Relaxed structures from a DFT study of Ti on Si's site at the C core of the basal 90° Shockley partial in SiC (P63mc)

They can include metastable forms and reference structures, such as a clean host or a free molecule. Learned potentials proposed many of the starting structures, and made any amorphous part.

The defect in the dipole's cell (C448Si447Ti, charge +2), relaxed in r2SCAN:
896
Lattice="19.5304 -20.1947 -1.4829 17.7455 20.1947 1.5496 0 0 12.3107" pbc="T T T"
C 7.015 -2.963 -0.095
Si 5.312 -2.261 -0.092
C 19.097 -17.97 -0.028
Si 20.902 -17.345 -0.027
C 20.983 -15.451 -0.005
C 15.689 -15.422 -0.011
Si 17.466 -14.797 -0.004
Si 22.778 -14.827 0.002
C 17.5 -12.907 0.016
C 22.815 -12.921 0.026
Si 15.739 -12.271 0.016
Si 21.043 -12.286 0.024
Si 26.389 -12.314 0.049
C 10.43 -10.413 0.023
C 15.737 -10.395 0.033
C 21.053 -10.39 0.041
Si 13.965 -9.776 0.033
Si 19.274 -9.759 0.041
C 8.649 -7.95 0.004
C 13.943 -7.899 0.05
Si 10.422 -7.356 0.035
C 31.809 -5.316 0.029
Si 6.937 -4.848 -0.04
Si 28.178 -4.594 0.036
C 33.725 -2.81 -0.003
C 28.168 -2.613 0.002
Si 31.959 -2.16 -0.017
C 26.399 -10.395 0.053
Si 24.619 -9.751 0.051
C 19.252 -7.863 0.059
C 24.615 -7.832 0.064
C 29.973 -7.826 0.052
Si 15.698 -7.257 0.058
Si 21.023 -7.232 0.065
Si 26.398 -7.187 0.066
C 10.413 -5.509 0.056
C 15.647 -5.374 0.081
C 20.971 -5.338 0.085
C 26.383 -5.26 0.079
Si 12.137 -4.815 0.077
Si 17.394 -4.727 0.087
Si 22.739 -4.698 0.092
C 12.075 -2.926 0.121
C 17.282 -2.834 0.11
C 22.629 -2.799 0.121
Si 10.304 -2.405 0.132
Si 15.483 -2.218 0.119
Si 20.797 -2.19 0.115
Si 26.238 -2.098 0.129
C 15.258 -0.333 0.146
C 20.593 -0.304 0.132
Si 18.775 0.325 0.123
Si 13.424 0.28 0.187
Si 24.05 0.381 0.185
C 25.881 -0.223 0.299
C 9.824 -0.554 0.403
C 8.274 -0.582 1.203
C 29.581 -0.2 1.308
C 2.903 -0.318 1.435
Si 4.737 0.286 1.383
Si 31.411 0.401 1.438
C 4.937 2.184 1.442
Si 18.247 -17.329 1.513
C 23.655 -15.469 1.539
C 18.327 -15.44 1.532
Si 14.837 -14.77 1.531
Si 20.113 -14.811 1.537
Si 7.767 -7.346 1.536
C 7.779 -5.489 1.518
C 4.427 -2.887 1.459
C 30.989 -2.758 1.534
Si 7.876 -2.407 1.459
Si 2.705 -2.215 1.46
Si 34.662 -2.189 1.53
Si 29.198 -2.075 1.505
C 34.86 -0.292 1.497
Si 36.677 0.335 1.509
C 31.582 2.279 1.505
Si 6.782 2.789 1.452
Si 33.365 2.89 1.517
Si 28.171 3.031 1.529
C 6.816 4.696 1.509
C 28.182 4.87 1.543
Si 29.952 5.46 1.542
Si 10.431 10.435 1.545
C 15.799 12.311 1.531
C 21.1 12.284 1.535
Si 17.584 12.931 1.529
Si 22.872 12.889 1.535
Si 12.241 12.97 1.53
C 17.641 14.825 1.508
C 22.909 14.766 1.512
Si 14.096 15.482 1.505
Si 19.433 15.451 1.504
C 19.547 17.349 1.475
Si 17.805 17.994 1.475
C 14.858 -12.892 1.551
C 20.151 -12.913 1.558
C 25.487 -12.938 1.582
Si 13.094 -12.266 1.552
Si 18.385 -12.28 1.558
Si 23.712 -12.294 1.571
C 13.089 -10.404 1.567
C 18.389 -10.393 1.576
C 23.725 -10.388 1.585
Si 11.315 -9.802 1.565
Si 16.616 -9.762 1.576
Si 21.943 -9.755 1.584
Si 27.292 -9.751 1.596
C 11.303 -7.944 1.574
C 16.59 -7.874 1.594
C 21.929 -7.85 1.601
C 27.296 -7.821 1.602
Si 13.055 -7.294 1.589
Si 18.354 -7.242 1.601
Si 23.707 -7.215 1.606
Si 29.079 -7.181 1.59
C 13.019 -5.42 1.613
C 18.298 -5.354 1.622
C 23.667 -5.311 1.625
C 29.091 -5.241 1.577
Si 9.544 -4.916 1.595
Si 14.752 -4.75 1.623
Si 20.055 -4.715 1.628
Si 25.446 -4.656 1.629
Si 30.921 -4.668 1.565
Si 18.128 -2.202 1.65
C 10.506 2.095 1.641
C 15.943 2.202 1.644
C 21.258 2.23 1.642
C 26.44 2.388 1.637
Si 12.304 2.772 1.642
Si 17.703 2.839 1.635
Si 22.988 2.885 1.641
C 12.241 4.676 1.602
C 17.619 4.726 1.608
C 22.926 4.762 1.608
Si 8.629 5.296 1.562
Si 14.023 5.332 1.601
Si 19.38 5.367 1.605
Si 24.665 5.437 1.595
C 8.638 7.226 1.556
C 13.995 7.24 1.578
C 19.342 7.258 1.582
C 24.647 7.302 1.577
C 29.956 7.322 1.56
Si 12.207 7.866 1.57
Si 17.559 7.88 1.577
Si 22.87 7.898 1.578
Si 28.182 7.928 1.563
C 12.208 9.78 1.552
C 17.551 9.771 1.557
C 22.858 9.767 1.562
Si 15.777 10.407 1.551
Si 21.089 10.399 1.556
Si 26.398 10.384 1.565
C 9.557 -3.082 1.653
C 14.649 -2.857 1.653
C 19.941 -2.82 1.65
C 25.36 -2.748 1.665
Si 12.861 -2.258 1.67
Si 23.494 -2.167 1.664
C 12.552 -0.377 1.744
C 17.929 -0.316 1.663
C 23.244 -0.282 1.712
Si 16.108 0.31 1.674
Si 21.425 0.343 1.674
Si 10.667 0.195 1.864
Si 26.606 0.553 1.866
Si 7.454 0.22 2.769
Si 28.851 0.562 2.823
C 5.596 -0.362 2.899
Si 6.931 -4.856 3.047
C 7.001 -2.986 3.001
Si 5.322 -2.256 2.983
C 32.21 -0.266 2.988
Si 2.058 0.323 2.974
Si 34.03 0.355 3.032
C 7.678 2.112 2.98
C 2.234 2.214 2.992
C 29.01 2.395 3.047
Si 4.055 2.827 2.985
Si 5.928 5.342 3.043
C 14.971 14.842 3.048
C 20.285 14.805 3.048
Si 22.066 15.417 3.046
Si 16.776 15.464 3.044
C 16.885 17.364 3.02
C 19.096 -17.969 3.051
Si 20.901 -17.343 3.052
C 20.981 -15.45 3.074
C 15.688 -15.422 3.067
Si 17.466 -14.797 3.073
Si 22.777 -14.826 3.081
C 17.5 -12.906 3.093
C 22.814 -12.921 3.105
Si 15.739 -12.271 3.093
Si 21.043 -12.286 3.102
Si 26.389 -12.314 3.127
C 10.43 -10.413 3.1
C 15.737 -10.395 3.11
C 21.053 -10.39 3.119
C 26.4 -10.396 3.132
Si 13.965 -9.775 3.109
Si 19.274 -9.759 3.119
Si 24.619 -9.751 3.128
C 8.649 -7.949 3.081
C 13.943 -7.898 3.125
C 19.252 -7.863 3.136
C 24.616 -7.832 3.142
C 29.973 -7.827 3.13
Si 10.421 -7.353 3.112
Si 15.698 -7.256 3.135
Si 21.023 -7.232 3.143
Si 26.398 -7.187 3.144
C 10.412 -5.505 3.133
C 31.809 -5.316 3.107
Si 28.178 -4.594 3.114
C 33.725 -2.81 3.075
C 28.168 -2.613 3.08
Si 31.958 -2.16 3.06
C 34.199 2.24 3.055
Si 9.541 2.696 3.139
Si 30.773 2.956 3.05
C 9.528 4.629 3.118
C 14.939 4.71 3.146
C 20.281 4.738 3.148
C 25.551 4.833 3.135
C 30.813 4.82 3.075
Si 11.322 5.297 3.131
Si 16.711 5.354 3.142
Si 22.031 5.387 3.143
Si 27.304 5.475 3.092
C 11.312 7.222 3.11
C 16.674 7.252 3.119
C 21.999 7.268 3.12
C 27.298 7.329 3.1
Si 9.532 7.865 3.096
Si 14.886 7.872 3.114
Si 20.22 7.886 3.117
Si 25.521 7.918 3.112
C 9.538 9.789 3.084
C 14.883 9.773 3.093
C 20.209 9.768 3.098
C 25.512 9.774 3.105
Si 13.106 10.415 3.088
Si 18.438 10.404 3.092
Si 23.738 10.389 3.098
C 13.126 12.33 3.071
C 18.456 12.299 3.071
C 23.74 12.26 3.079
Si 14.92 12.943 3.067
Si 20.233 12.917 3.07
C 15.647 -5.373 3.157
C 20.971 -5.338 3.162
C 26.383 -5.26 3.157
Si 12.139 -4.816 3.156
Si 17.394 -4.727 3.164
Si 22.739 -4.698 3.17
C 12.082 -2.932 3.201
C 17.28 -2.834 3.186
C 22.629 -2.799 3.198
Si 10.318 -2.401 3.224
Si 15.481 -2.218 3.193
Si 20.798 -2.19 3.192
Si 26.238 -2.098 3.206
C 15.252 -0.333 3.217
C 20.593 -0.304 3.209
Si 18.775 0.325 3.199
C 13.246 2.171 3.191
C 18.613 2.215 3.178
C 23.875 2.263 3.187
Si 15.021 2.818 3.178
Si 20.359 2.855 3.175
Si 25.572 2.979 3.173
Si 13.415 0.278 3.26
Si 24.05 0.382 3.263
C 25.881 -0.223 3.376
C 9.888 -0.566 3.515
C 8.301 -0.553 4.179
C 29.579 -0.2 4.386
C 4.429 -2.877 4.534
Si 7.887 -2.387 4.52
Si 2.706 -2.215 4.536
C 2.916 -0.318 4.503
Si 4.746 0.294 4.46
Si 31.41 0.401 4.516
C 4.932 2.185 4.519
Si 6.773 2.775 4.525
C 17.987 19.891 4.534
Si 18.246 -17.328 4.591
C 23.656 -15.471 4.617
C 18.326 -15.44 4.61
Si 14.837 -14.77 4.609
Si 20.112 -14.81 4.615
C 14.858 -12.892 4.629
C 20.151 -12.912 4.636
Si 13.094 -12.266 4.629
Si 18.385 -12.28 4.636
Si 23.713 -12.296 4.649
C 13.089 -10.404 4.644
Si 11.315 -9.803 4.641
Si 7.767 -7.349 4.615
C 7.78 -5.495 4.597
Si 30.921 -4.668 4.643
C 30.988 -2.758 4.611
Si 34.661 -2.189 4.609
Si 29.198 -2.076 4.582
C 34.859 -0.292 4.577
Si 36.675 0.336 4.589
C 31.582 2.279 4.582
Si 33.365 2.89 4.595
Si 28.171 3.031 4.607
C 6.818 4.682 4.578
C 28.182 4.87 4.62
Si 8.627 5.288 4.64
Si 29.952 5.46 4.619
C 8.637 7.221 4.634
C 29.955 7.322 4.638
Si 12.206 7.863 4.647
Si 28.182 7.928 4.64
C 12.208 9.778 4.629
C 17.551 9.771 4.635
C 22.858 9.767 4.639
Si 10.431 10.434 4.622
Si 15.777 10.407 4.629
Si 21.089 10.398 4.634
Si 26.398 10.384 4.642
C 15.799 12.31 4.609
C 21.099 12.283 4.613
Si 17.584 12.931 4.607
Si 22.871 12.886 4.614
Si 12.241 12.97 4.607
C 17.64 14.825 4.586
C 22.905 14.76 4.592
Si 14.096 15.482 4.583
Si 19.432 15.451 4.582
C 19.544 17.348 4.555
Si 17.803 17.994 4.555
C 25.488 -12.944 4.658
C 18.389 -10.393 4.653
C 23.725 -10.389 4.663
Si 16.616 -9.762 4.653
Si 21.943 -9.756 4.662
Si 27.292 -9.752 4.673
C 11.304 -7.944 4.65
C 16.59 -7.874 4.671
C 21.929 -7.851 4.679
C 27.296 -7.821 4.679
Si 13.056 -7.296 4.666
Si 18.354 -7.242 4.678
Si 23.707 -7.215 4.684
Si 29.079 -7.181 4.668
C 13.022 -5.424 4.69
C 18.298 -5.354 4.698
C 23.667 -5.311 4.703
C 29.091 -5.241 4.655
Si 9.542 -4.915 4.673
Si 14.754 -4.751 4.7
Si 20.056 -4.715 4.705
Si 25.446 -4.656 4.706
C 9.556 -3.085 4.733
C 14.655 -2.859 4.731
C 19.941 -2.82 4.727
C 25.36 -2.748 4.742
Si 12.87 -2.26 4.748
Si 18.129 -2.202 4.726
Si 23.494 -2.167 4.741
C 17.929 -0.316 4.738
Si 16.108 0.31 4.748
C 10.511 2.087 4.721
C 15.943 2.202 4.721
C 21.257 2.23 4.719
C 26.44 2.388 4.714
Si 12.305 2.77 4.719
Si 17.704 2.839 4.712
Si 22.988 2.885 4.719
C 12.24 4.673 4.679
C 17.619 4.726 4.686
C 22.926 4.762 4.686
Si 14.022 5.331 4.678
Si 19.38 5.367 4.682
Si 24.665 5.437 4.672
C 13.994 7.24 4.655
C 19.342 7.258 4.659
C 24.647 7.301 4.654
Si 17.559 7.88 4.655
Si 22.87 7.898 4.656
C 12.579 -0.378 4.829
C 23.244 -0.282 4.79
Si 21.424 0.342 4.752
Si 26.605 0.553 4.943
Si 10.705 0.187 4.954
Si 7.488 0.213 5.816
Si 28.852 0.562 5.901
C 5.615 -0.359 5.967
Si 2.069 0.322 6.05
C 19.098 -17.969 6.128
Si 20.903 -17.343 6.13
C 15.688 -15.422 6.145
Si 6.934 -4.852 6.121
C 7.01 -2.979 6.07
Si 5.331 -2.254 6.058
Si 31.958 -2.16 6.138
C 32.209 -0.266 6.066
Si 34.029 0.356 6.11
C 7.683 2.109 6.05
C 2.236 2.213 6.07
C 34.199 2.241 6.133
C 29.01 2.395 6.125
Si 4.054 2.827 6.065
Si 30.773 2.956 6.128
Si 5.93 5.334 6.117
C 13.126 12.329 6.148
C 18.456 12.3 6.149
Si 14.919 12.942 6.145
Si 20.233 12.918 6.147
C 14.971 14.842 6.126
C 20.286 14.807 6.126
Si 22.067 15.421 6.122
Si 16.776 15.464 6.122
C 16.885 17.364 6.099
C 20.982 -15.451 6.151
Si 17.466 -14.797 6.151
Si 22.778 -14.828 6.159
C 17.5 -12.906 6.171
C 22.814 -12.922 6.182
Si 15.739 -12.271 6.171
Si 21.043 -12.286 6.18
Si 26.39 -12.315 6.203
C 10.43 -10.414 6.177
C 15.738 -10.395 6.188
C 21.053 -10.391 6.197
C 26.4 -10.396 6.208
Si 13.966 -9.776 6.187
Si 19.274 -9.759 6.196
Si 24.619 -9.751 6.206
C 8.65 -7.952 6.159
C 13.944 -7.901 6.202
C 19.252 -7.863 6.214
C 24.616 -7.832 6.22
C 29.973 -7.827 6.207
Si 10.422 -7.356 6.188
Si 15.699 -7.258 6.212
Si 21.023 -7.232 6.22
Si 26.398 -7.187 6.221
C 10.415 -5.508 6.209
C 15.649 -5.375 6.234
C 20.971 -5.338 6.24
C 26.383 -5.261 6.235
C 31.808 -5.316 6.184
Si 12.142 -4.82 6.233
Si 17.395 -4.728 6.241
Si 22.738 -4.698 6.248
Si 28.177 -4.594 6.192
C 33.724 -2.81 6.153
C 28.167 -2.613 6.157
Si 9.547 2.691 6.215
C 9.529 4.626 6.196
C 14.939 4.71 6.223
C 20.281 4.738 6.226
C 25.551 4.832 6.212
C 30.813 4.82 6.153
Si 11.322 5.296 6.209
Si 16.711 5.354 6.22
Si 22.031 5.386 6.22
Si 27.304 5.475 6.17
C 11.312 7.22 6.188
C 16.674 7.252 6.197
C 21.999 7.268 6.198
C 27.298 7.329 6.178
Si 9.532 7.863 6.173
Si 14.886 7.872 6.191
Si 20.22 7.886 6.195
Si 25.522 7.918 6.189
C 9.538 9.788 6.162
C 14.883 9.773 6.171
C 20.208 9.767 6.176
C 25.513 9.774 6.182
Si 13.106 10.414 6.165
Si 18.438 10.404 6.17
Si 23.738 10.388 6.176
C 23.74 12.259 6.157
C 12.089 -2.936 6.277
C 17.285 -2.835 6.263
C 22.629 -2.799 6.276
Si 10.326 -2.409 6.298
Si 15.488 -2.219 6.27
Si 20.797 -2.191 6.269
Si 26.238 -2.098 6.284
C 15.266 -0.334 6.296
C 20.592 -0.304 6.287
Si 13.438 0.278 6.337
Si 18.774 0.324 6.277
Si 24.049 0.382 6.34
C 13.251 2.17 6.269
C 18.612 2.215 6.255
C 23.875 2.263 6.264
Si 15.023 2.819 6.255
Si 20.359 2.855 6.253
Si 25.572 2.979 6.251
C 25.882 -0.223 6.454
C 9.905 -0.574 6.585
C 8.323 -0.557 7.224
C 29.578 -0.2 7.464
Si 4.765 0.292 7.538
C 4.434 -2.875 7.609
Si 7.896 -2.388 7.59
Si 2.71 -2.214 7.613
C 2.929 -0.318 7.58
Si 31.41 0.402 7.594
C 4.938 2.183 7.596
Si 6.777 2.772 7.599
C 19.547 17.35 7.632
Si 17.804 17.994 7.632
C 17.994 19.891 7.609
Si 18.247 -17.329 7.669
C 23.658 -15.473 7.694
C 18.327 -15.44 7.687
Si 14.837 -14.77 7.687
Si 20.113 -14.81 7.693
C 14.858 -12.892 7.707
C 20.151 -12.913 7.714
C 25.488 -12.942 7.734
Si 13.095 -12.266 7.707
Si 18.385 -12.28 7.714
Si 23.713 -12.295 7.726
C 13.09 -10.404 7.722
C 18.39 -10.393 7.731
C 23.725 -10.389 7.741
Si 11.315 -9.804 7.719
Si 16.616 -9.762 7.731
Si 21.943 -9.756 7.74
C 11.305 -7.946 7.727
C 16.59 -7.874 7.749
Si 7.768 -7.351 7.691
Si 13.057 -7.299 7.742
Si 29.079 -7.181 7.745
C 7.781 -5.497 7.672
C 29.091 -5.241 7.732
Si 9.544 -4.921 7.748
Si 30.921 -4.668 7.72
C 30.988 -2.758 7.689
Si 34.661 -2.189 7.686
Si 29.198 -2.076 7.66
C 34.86 -0.292 7.653
Si 36.677 0.336 7.664
C 31.582 2.28 7.66
Si 33.364 2.891 7.673
Si 28.171 3.031 7.684
C 6.82 4.679 7.654
C 28.182 4.87 7.698
Si 8.629 5.288 7.717
Si 24.665 5.437 7.75
Si 29.952 5.46 7.697
C 8.637 7.22 7.711
C 13.994 7.239 7.733
C 19.342 7.258 7.737
C 24.647 7.301 7.732
C 29.956 7.322 7.715
Si 12.206 7.863 7.724
Si 17.56 7.88 7.733
Si 22.87 7.897 7.733
Si 28.182 7.928 7.718
C 12.208 9.778 7.706
C 17.552 9.771 7.712
C 22.858 9.766 7.717
Si 10.431 10.434 7.699
Si 15.777 10.407 7.706
Si 21.089 10.398 7.711
Si 26.399 10.383 7.719
C 15.799 12.311 7.687
C 21.1 12.283 7.69
Si 17.584 12.931 7.684
Si 22.871 12.888 7.691
Si 12.241 12.97 7.685
C 17.64 14.825 7.664
C 22.907 14.764 7.668
Si 14.096 15.482 7.661
Si 19.433 15.451 7.66
Si 27.292 -9.752 7.751
C 21.929 -7.85 7.756
C 27.296 -7.821 7.757
Si 18.353 -7.242 7.756
Si 23.707 -7.215 7.762
C 13.026 -5.429 7.765
C 18.298 -5.354 7.777
C 23.667 -5.311 7.781
Si 14.758 -4.754 7.777
Si 20.056 -4.715 7.783
Si 25.446 -4.656 7.784
C 9.562 -3.092 7.807
C 14.664 -2.861 7.806
C 19.942 -2.82 7.806
C 25.36 -2.748 7.82
Si 12.882 -2.266 7.822
Si 18.13 -2.203 7.805
Si 23.493 -2.167 7.819
C 17.932 -0.317 7.818
Si 16.112 0.309 7.829
Si 21.424 0.342 7.83
C 10.517 2.077 7.798
C 15.944 2.202 7.799
C 21.257 2.229 7.797
C 26.44 2.388 7.792
Si 12.308 2.769 7.796
Si 17.704 2.839 7.79
Si 22.988 2.885 7.797
C 12.24 4.672 7.756
C 17.619 4.726 7.763
C 22.926 4.762 7.763
Si 14.023 5.331 7.756
Si 19.38 5.367 7.76
C 12.6 -0.383 7.9
C 23.244 -0.282 7.867
Si 10.741 0.171 8.016
Si 26.605 0.553 8.021
Si 7.518 0.214 8.874
Si 28.852 0.562 8.98
C 7.011 -2.985 9.139
Si 5.335 -2.257 9.136
C 5.638 -0.363 9.051
C 32.21 -0.266 9.144
Si 2.069 0.322 9.123
C 7.69 2.111 9.131
C 2.239 2.213 9.147
Si 4.061 2.823 9.146
C 19.098 -17.97 9.205
Si 20.903 -17.345 9.207
C 20.983 -15.451 9.229
C 15.688 -15.422 9.223
Si 17.466 -14.797 9.229
Si 22.779 -14.827 9.236
C 17.5 -12.907 9.249
Si 15.739 -12.271 9.249
C 8.65 -7.952 9.236
Si 6.934 -4.857 9.195
C 33.724 -2.81 9.23
C 28.168 -2.613 9.235
Si 31.958 -2.16 9.216
Si 34.03 0.356 9.187
C 34.199 2.241 9.21
C 29.009 2.395 9.203
Si 30.773 2.956 9.206
C 30.813 4.82 9.231
Si 5.931 5.337 9.193
Si 27.304 5.475 9.248
Si 9.533 7.865 9.25
C 9.538 9.789 9.239
C 14.883 9.773 9.248
Si 13.106 10.415 9.242
Si 18.438 10.404 9.248
C 13.126 12.33 9.226
C 18.457 12.3 9.227
C 23.74 12.258 9.234
Si 14.92 12.943 9.222
Si 20.234 12.919 9.225
C 14.971 14.842 9.203
C 20.287 14.808 9.203
Si 22.069 15.422 9.199
Si 16.776 15.464 9.199
C 16.885 17.364 9.175
C 22.815 -12.921 9.259
Si 21.043 -12.286 9.257
Si 26.39 -12.314 9.28
C 10.431 -10.414 9.255
C 15.738 -10.395 9.266
C 21.053 -10.391 9.274
C 26.399 -10.396 9.286
Si 13.965 -9.776 9.265
Si 19.274 -9.759 9.274
Si 24.619 -9.751 9.284
C 13.943 -7.9 9.282
C 19.252 -7.863 9.292
C 24.615 -7.832 9.298
C 29.973 -7.827 9.285
Si 10.423 -7.358 9.266
Si 15.698 -7.257 9.291
Si 21.023 -7.232 9.298
Si 26.398 -7.187 9.299
C 10.419 -5.511 9.285
C 15.648 -5.375 9.314
C 20.971 -5.338 9.318
C 26.383 -5.261 9.312
C 31.809 -5.316 9.262
Si 12.151 -4.829 9.309
Si 17.395 -4.728 9.32
Si 22.738 -4.698 9.325
Si 28.177 -4.594 9.269
C 17.284 -2.835 9.343
Si 20.797 -2.191 9.348
C 13.251 2.17 9.347
C 18.612 2.215 9.334
C 23.875 2.263 9.342
Si 9.551 2.695 9.289
Si 15.023 2.819 9.333
Si 20.359 2.855 9.331
Si 25.572 2.979 9.329
C 9.531 4.629 9.272
C 14.94 4.71 9.3
C 20.281 4.738 9.304
C 25.551 4.832 9.29
Si 11.324 5.297 9.286
Si 16.712 5.354 9.297
Si 22.031 5.386 9.298
C 11.313 7.222 9.265
C 16.674 7.252 9.274
C 21.999 7.268 9.276
C 27.298 7.328 9.255
Si 14.886 7.872 9.268
Si 20.22 7.886 9.273
Si 25.522 7.917 9.267
C 20.209 9.768 9.253
C 25.513 9.774 9.26
Si 23.738 10.388 9.253
C 12.112 -2.952 9.35
C 22.629 -2.799 9.354
Si 10.358 -2.437 9.361
Si 15.486 -2.22 9.351
Si 26.238 -2.098 9.362
C 15.264 -0.334 9.377
C 20.593 -0.304 9.365
Si 13.435 0.279 9.419
Si 18.775 0.325 9.356
Si 24.05 0.382 9.418
C 25.882 -0.223 9.532
C 9.969 -0.616 9.618
C 8.473 -0.602 10.183
C 29.58 -0.2 10.541
Si 7.917 -2.402 10.643
Si 4.761 0.283 10.626
Si 18.247 -17.329 10.746
C 7.782 -5.495 10.749
C 4.431 -2.884 10.682
Si 2.709 -2.216 10.689
Si 29.198 -2.076 10.738
C 2.919 -0.32 10.651
C 34.861 -0.292 10.73
Si 36.678 0.336 10.741
Si 31.41 0.402 10.671
C 4.945 2.179 10.679
C 31.582 2.28 10.738
Si 6.788 2.781 10.689
C 6.821 4.689 10.729
C 17.641 14.825 10.741
C 22.908 14.761 10.744
Si 14.096 15.482 10.739
Si 19.433 15.451 10.737
C 19.547 17.349 10.707
Si 17.805 17.994 10.708
C 17.994 19.891 10.684
C 23.658 -15.471 10.771
C 18.327 -15.44 10.765
Si 14.837 -14.77 10.765
Si 20.113 -14.811 10.77
C 14.858 -12.892 10.785
C 20.151 -12.913 10.791
C 25.489 -12.941 10.813
Si 13.095 -12.266 10.785
Si 18.386 -12.28 10.791
Si 23.713 -12.295 10.803
C 13.09 -10.404 10.8
C 18.389 -10.393 10.809
C 23.725 -10.389 10.818
Si 11.315 -9.803 10.798
Si 16.616 -9.762 10.809
Si 21.943 -9.756 10.817
Si 27.292 -9.751 10.828
C 11.304 -7.945 10.807
C 16.59 -7.874 10.827
C 21.929 -7.85 10.834
C 27.296 -7.821 10.835
Si 7.767 -7.35 10.769
Si 13.056 -7.297 10.824
Si 18.353 -7.242 10.834
Si 23.707 -7.214 10.839
Si 29.079 -7.181 10.823
C 13.023 -5.426 10.85
C 29.091 -5.241 10.81
Si 9.548 -4.926 10.825
Si 30.921 -4.668 10.798
C 30.988 -2.758 10.767
Si 34.662 -2.189 10.763
Si 33.365 2.89 10.751
Si 28.171 3.031 10.762
C 12.241 4.674 10.834
C 17.619 4.726 10.841
C 22.926 4.762 10.841
C 28.182 4.87 10.776
Si 8.632 5.294 10.795
Si 14.024 5.332 10.833
Si 19.38 5.367 10.838
Si 24.665 5.437 10.828
Si 29.952 5.46 10.775
C 8.638 7.225 10.788
C 13.995 7.24 10.81
C 19.342 7.258 10.815
C 24.647 7.301 10.81
C 29.956 7.322 10.793
Si 12.208 7.866 10.801
Si 17.559 7.88 10.81
Si 22.87 7.898 10.811
Si 28.183 7.928 10.796
C 12.209 9.78 10.783
C 17.551 9.771 10.79
C 22.858 9.766 10.795
Si 10.431 10.435 10.777
Si 15.777 10.407 10.784
Si 21.089 10.398 10.789
Si 26.398 10.383 10.797
C 15.799 12.311 10.764
C 21.099 12.283 10.768
Si 17.584 12.931 10.762
Si 22.871 12.886 10.768
Si 12.241 12.97 10.762
C 18.298 -5.354 10.855
C 23.667 -5.311 10.858
Si 14.755 -4.752 10.857
Si 20.055 -4.715 10.861
Si 25.446 -4.656 10.862
C 9.575 -3.1 10.875
C 14.657 -2.859 10.889
C 19.941 -2.82 10.884
C 25.36 -2.748 10.898
Si 12.872 -2.26 10.903
Si 18.129 -2.202 10.883
Si 23.494 -2.167 10.897
C 17.93 -0.316 10.897
C 23.244 -0.282 10.945
Si 16.11 0.31 10.909
Si 21.424 0.342 10.908
C 10.508 2.088 10.875
C 15.943 2.202 10.878
C 21.257 2.23 10.875
C 26.44 2.388 10.87
Si 12.308 2.77 10.873
Si 17.704 2.839 10.869
Si 22.988 2.885 10.875
C 12.582 -0.375 10.984
Si 10.701 0.189 11.08
Si 26.606 0.553 11.1
Ti 7.571 0.184 11.896
Si 28.852 0.562 12.057
C 5.533 -0.404 12.158
C 32.21 -0.266 12.221
Si 2.069 0.319 12.204
C 2.239 2.211 12.224
C 7.716 2.215 12.237
Si 4.06 2.825 12.223
Si 34.031 0.355 12.264
C 34.199 2.241 12.287
C 29.01 2.395 12.28
Si 30.773 2.956 12.283
C 30.813 4.82 12.309
Si 5.932 5.337 12.275
Si 27.304 5.475 12.325
C 11.317 7.229 12.342
C 27.298 7.329 12.333
Si 9.534 7.866 12.328
Si 14.886 7.873 12.346
Si 25.522 7.918 12.345
C 9.538 9.79 12.317
C 14.883 9.773 12.326
C 20.209 9.768 12.331
C 25.513 9.774 12.338
Si 13.106 10.415 12.32
Si 18.438 10.404 12.325
Si 23.738 10.388 12.331
C 13.126 12.33 12.304
C 18.456 12.299 12.304
C 23.74 12.259 12.312
Si 14.92 12.943 12.3
Si 20.233 12.918 12.302
C 14.972 14.842 12.281
C 20.286 14.806 12.28
Si 22.068 15.419 12.273
Si 16.776 15.464 12.277
C 16.886 17.364 12.252
C 13.247 2.172 12.426
C 18.612 2.215 12.411
C 23.875 2.263 12.42
Si 9.553 2.729 12.372
Si 15.021 2.819 12.411
Si 20.359 2.855 12.409
Si 25.572 2.979 12.406
C 9.545 4.654 12.351
C 14.939 4.71 12.379
C 20.281 4.738 12.381
C 25.551 4.833 12.368
Si 11.33 5.309 12.364
Si 16.711 5.354 12.375
Si 22.031 5.386 12.376
C 16.674 7.252 12.352
C 21.999 7.268 12.354
Si 20.22 7.886 12.351
C 17.993 19.891 13.762
